Relaxed surfaces of ScPt2Cu (P4/mmm)

Miller indices refer to the conventional cell with roughly a = 4.0 Å, c = 3.7 Å. A slab's termination, or an adsorbate's site, needn't be the most stable one. Unless it was free, the lattice is the bulk crystal's, which may come from another functional.

A (111) slab (4 Cu, 8 Pt and 4 Sc atoms), relaxed in r2SCAN:
16
Lattice="5.4813 0 0 2.5302 4.8624 0 0 0 21.6807" pbc="T T F"
Sc 5.397 3.275 7.365
Pt 4.112 0.837 7.519
Cu 1.423 0.864 7.502
Pt 2.641 3.261 7.519
Sc 2.957 1.795 9.699
Pt 5.706 1.81 9.69
Pt 4.24 4.226 9.69
Cu 6.945 4.215 9.717
Pt 3.147 0.236 11.99
Sc 0.415 0.252 11.982
Pt 1.662 2.683 11.99
Cu 4.438 2.694 11.963
Cu 1.949 1.183 14.179
Pt 4.741 1.209 14.161
Pt 3.261 3.648 14.161
Sc 5.987 3.633 14.315

A (111) slab with H added as an adsorbate (4 Cu, 1 H, 8 Pt and 4 Sc atoms), relaxed in r2SCAN with the first 8 atoms held:
17
Lattice="5.4813 0 0 2.5302 4.8624 0 0 0 21.6807" pbc="T T F"
Sc 5.397 3.275 6.115
Pt 4.112 0.837 6.269
Cu 1.423 0.864 6.252
Pt 2.641 3.261 6.269
Sc 2.957 1.795 8.449
Pt 5.706 1.81 8.44
Pt 4.24 4.226 8.44
Cu 6.945 4.215 8.467
Sc 0.405 0.246 10.727
Pt 3.145 0.226 10.742
Pt 1.652 2.686 10.742
Cu 4.439 2.694 10.722
Cu 2.007 1.218 12.905
Pt 4.749 1.263 12.958
Pt 3.313 3.63 12.958
Sc 6.022 3.655 13.049
H 0.014 0.009 13.963

A (111) slab with H added as an adsorbate (4 Cu, 1 H, 8 Pt and 4 Sc atoms), relaxed in r2SCAN with the first 8 atoms held:
17
Lattice="5.4813 0 0 2.5302 4.8624 0 0 0 21.6807" pbc="T T F"
Sc 5.397 3.275 6.115
Pt 4.112 0.837 6.269
Cu 1.423 0.864 6.252
Pt 2.641 3.261 6.269
Sc 2.957 1.795 8.449
Pt 5.706 1.81 8.44
Pt 4.24 4.226 8.44
Cu 6.945 4.215 8.467
Pt 3.124 0.228 10.741
Sc 0.394 0.262 10.716
Cu 4.425 2.701 10.704
Pt 1.66 2.692 10.764
Cu 1.934 1.203 12.947
Pt 4.692 1.222 12.89
Pt 3.207 3.619 12.94
Sc 5.968 3.638 13.053
H 4.063 4.588 14.015
